Relaxed crystal structures

PbZr2N2 (P4/nmm), relaxed in r2SCAN:
{"group": "P4/nmm", "origin": 2, "cell": {"a": 3.221, "c": 16.002}, "sites": [["Zr", "2c", 0.25, 0.25, 0.931], ["Zr", "2c", 0.25, 0.25, 0.2141], ["Pb", "2c", 0.25, 0.25, 0.4215], ["N", "2c", 0.25, 0.25, 0.0795], ["N", "2c", 0.25, 0.25, 0.7882]]}

PbZr2N2 (P4/nmm), relaxed in r2SCAN:
{"group": "P4/nmm", "origin": 2, "cell": {"a": 3.215, "c": 15.57}, "sites": [["Zr", "2c", 0.25, 0.25, 0.9282], ["Zr", "2c", 0.25, 0.25, 0.224], ["Pb", "2c", 0.25, 0.25, 0.5917], ["N", "2c", 0.25, 0.25, 0.0828], ["N", "2c", 0.25, 0.25, 0.7849]]}

Y2ZrN3 (I4/mmm), relaxed in r2SCAN:
{"group": "I4/mmm", "cell": {"a": 3.384, "c": 14.302}, "sites": [["Zr", "2a", 0, 0, 0], ["Y", "4e", 0, 0, 0.3352], ["N", "2b", 0, 0, 0.5], ["N", "4e", 0, 0, 0.1592]]}

Sc2Hf2ZrN5 (I4/mmm), relaxed in r2SCAN:
{"group": "I4/mmm", "cell": {"a": 3.199, "c": 22.622}, "sites": [["Zr", "2a", 0, 0, 0], ["Sc", "4e", 0, 0, 0.2019], ["Hf", "4e", 0, 0, 0.3981], ["N", "2b", 0, 0, 0.5], ["N", "4e", 0, 0, 0.1024], ["N", "4e", 0, 0, 0.3007]]}

Sc4ZrN5 (I4/mmm), relaxed in PBEsol:
{"group": "I4/mmm", "cell": {"a": 3.172, "c": 22.383}, "sites": [["Zr", "2a", 0, 0, 0], ["Sc", "4e", 0, 0, 0.2009], ["Sc", "4e", 0, 0, 0.3974], ["N", "2b", 0, 0, 0.5], ["N", "4e", 0, 0, 0.0998], ["N", "4e", 0, 0, 0.2999]]}

Sc3ZrTiN5 (I4mm), relaxed in PBEsol:
{"group": "I4mm", "cell": {"a": 3.138, "c": 22.069}, "sites": [["Sc", "2a", 0, 0, 0], ["Sc", "2a", 0, 0, 0.2073], ["Sc", "2a", 0, 0, 0.8067], ["Ti", "2a", 0, 0, 0.4036], ["Zr", "2a", 0, 0, 0.6032], ["N", "2a", 0, 0, 0.1039], ["N", "2a", 0, 0, 0.3082], ["N", "2a", 0, 0, 0.5001], ["N", "2a", 0, 0, 0.7046], ["N", "2a", 0, 0, 0.9036]]}

MgSc2Zr2N5 (I4/mmm), relaxed in PBEsol:
{"group": "I4/mmm", "cell": {"a": 3.178, "c": 22.319}, "sites": [["Mg", "2a", 0, 0, 0], ["Sc", "4e", 0, 0, 0.2009], ["Zr", "4e", 0, 0, 0.4031], ["N", "2b", 0, 0, 0.5], ["N", "4e", 0, 0, 0.1003], ["N", "4e", 0, 0, 0.3006]]}

CaZr2N3 (I4/mmm), relaxed in PBEsol:
{"group": "I4/mmm", "cell": {"a": 3.281, "c": 13.733}, "sites": [["Ca", "2a", 0, 0, 0], ["Zr", "4e", 0, 0, 0.3375], ["N", "2b", 0, 0, 0.5], ["N", "4e", 0, 0, 0.1725]]}

LiZrNbN3 (Cmcm), relaxed in PBEsol:
{"group": "Cmcm", "cell": {"a": 4.391, "b": 13.195, "c": 4.385}, "sites": [["Li", "4c", 0, 0.7497, 0.25], ["Zr", "4c", 0, 0.0943, 0.25], ["Nb", "4c", 0, 0.3981, 0.25], ["N", "4c", 0, 0.2572, 0.25], ["N", "4c", 0, 0.9176, 0.25], ["N", "4c", 0, 0.5827, 0.25]]}

Mg2Zr3N5 (P63/mmc), relaxed in r2SCAN:
{"group": "P6_3/mmc", "cell": {"a": 3.214, "c": 51.793}, "sites": [["Zr", "2a", 0, 0, 0], ["Zr", "4f", "1/3", "2/3", 0.099], ["Zr", "4f", "1/3", "2/3", 0.698], ["Zr", "2c", "1/3", "2/3", 0.25], ["Mg", "4f", "1/3", "2/3", 0.5495], ["Mg", "4e", 0, 0, 0.1483], ["N", "4f", "1/3", "2/3", 0.0236], ["N", "4e", 0, 0, 0.0754], ["N", "4f", "1/3", "2/3", 0.6227], ["N", "4f", "1/3", "2/3", 0.1744], ["N", "4e", 0, 0, 0.2225]]}
